Relaxed structures: P21/c Pt5Se4(001) on F-43m GaN(110)

1 cell of Pt5Se4(001) on 2 of GaN(110), with [010] along [001]; the film is strained by −3.0% and −3.7% in the plane and +3.7% along its normal. The learned potential PET-MAD placed the film on the substrate, for up to three pairs of terminations. DFT then relaxed up to 6 Å on each side of the interface, with the rest of the substrate held and the rest of the film rigid, and the same atoms of each slab alone.

The interface (24 Ga, 24 N, 15 Pt and 12 Se atoms), relaxed in r2SCAN+rVV10:
75
Lattice="0 4.4965 0 -6.359 0 0 0 0 48" pbc="T T F"
N -6.356 3.362 6.773
N -3.177 3.362 6.773
Ga -4.767 2.466 7.001
Ga -1.588 2.466 7.001
Ga -6.357 0.015 8.331
Ga -3.178 0.015 8.331
N -4.768 1.116 8.371
N -1.588 1.116 8.371
Ga -4.768 2.258 9.982
Ga -1.589 2.258 9.982
N -6.358 3.382 9.955
N -3.179 3.382 9.955
Ga -3.179 0 11.548
Ga 0 0 11.548
N -4.769 1.124 11.548
N -1.59 1.124 11.548
Ga -4.769 2.248 13.138
Ga -1.59 2.248 13.138
N -3.179 3.372 13.138
N 0 3.372 13.138
Ga -3.179 0 14.728
Ga 0 0 14.728
N -4.769 1.124 14.728
N -1.59 1.124 14.728
Ga -4.769 2.248 16.318
Ga -1.59 2.248 16.318
N -3.179 3.372 16.318
N 0 3.372 16.318
Ga -3.179 0 17.907
Ga 0 0 17.907
N -4.769 1.124 17.907
N -1.59 1.124 17.907
Ga -4.77 2.245 19.502
Ga -1.589 2.25 19.487
N -6.357 3.371 19.494
N -3.183 3.369 19.492
Ga -3.181 0.003 21.069
Ga 0 0.006 21.076
N -4.769 1.127 21.101
N -1.592 1.121 21.055
Ga -4.788 2.258 22.708
Ga -1.579 2.252 22.66
N -3.189 3.348 22.669
N -6.356 3.367 22.665
Ga -3.128 0.13 24.1
Ga -0.075 0.067 24.193
N -4.793 1.043 24.25
N -1.584 1.147 24.18
Pt -4.806 1.671 26.309
Se -0.35 3.117 26.328
Se -2.997 0.119 26.697
Pt -5.927 0.133 28.14
Pt -1.721 1.619 28.159
Pt -3.872 3.075 28.312
Se -0.802 3.266 29.725
Se -4.715 1.433 29.835
Pt -2.717 0.156 30.153
Pt -5.856 2.403 31.872
Se -1.441 1.045 32.201
Se -3.927 3.768 32.25
Pt -4.811 0.895 33.831
Pt -0.557 3.883 33.802
Pt -2.707 2.4 33.866
Se -5.692 2.511 35.413
Se -1.82 0.741 35.468
Pt -3.765 3.88 35.797
Pt -0.593 1.62 37.543
Se -4.997 0.269 37.888
Se -2.499 3.026 37.887
Pt -5.922 3.086 39.448
Pt -1.627 0.162 39.523
Pt -3.745 1.687 39.492
Se -0.411 1.547 41.147
Pt -4.834 0.139 41.246
Se -2.892 3.262 41.206

The strained slab of P21/c Pt5Se4(001) alone (15 Pt and 12 Se atoms), relaxed in r2SCAN+rVV10:
27
Lattice="0 4.4965 0 -6.359 0 0 0 0 28" pbc="T T F"
Pt -4.819 1.66 6.573
Se -0.375 3.063 6.645
Se -2.88 0.282 6.749
Pt -1.646 1.667 8.345
Pt -5.884 0.147 8.364
Pt -3.737 3.206 8.397
Se -4.638 1.546 9.958
Se -0.772 3.307 9.955
Pt -2.685 0.199 10.304
Pt -5.88 2.436 12.039
Se -1.464 1.078 12.369
Se -3.95 3.801 12.418
Pt -4.834 0.928 13.999
Pt -2.73 2.433 14.034
Pt -0.58 3.916 13.97
Se -1.843 0.774 15.636
Se -5.715 2.544 15.581
Pt -3.788 3.913 15.965
Pt -0.616 1.653 17.711
Se -5.02 0.301 18.056
Se -2.522 3.058 18.055
Pt -5.945 3.119 19.616
Pt -1.65 0.195 19.691
Pt -3.768 1.72 19.66
Se -0.434 1.58 21.314
Pt -4.857 0.172 21.414
Se -2.915 3.295 21.374
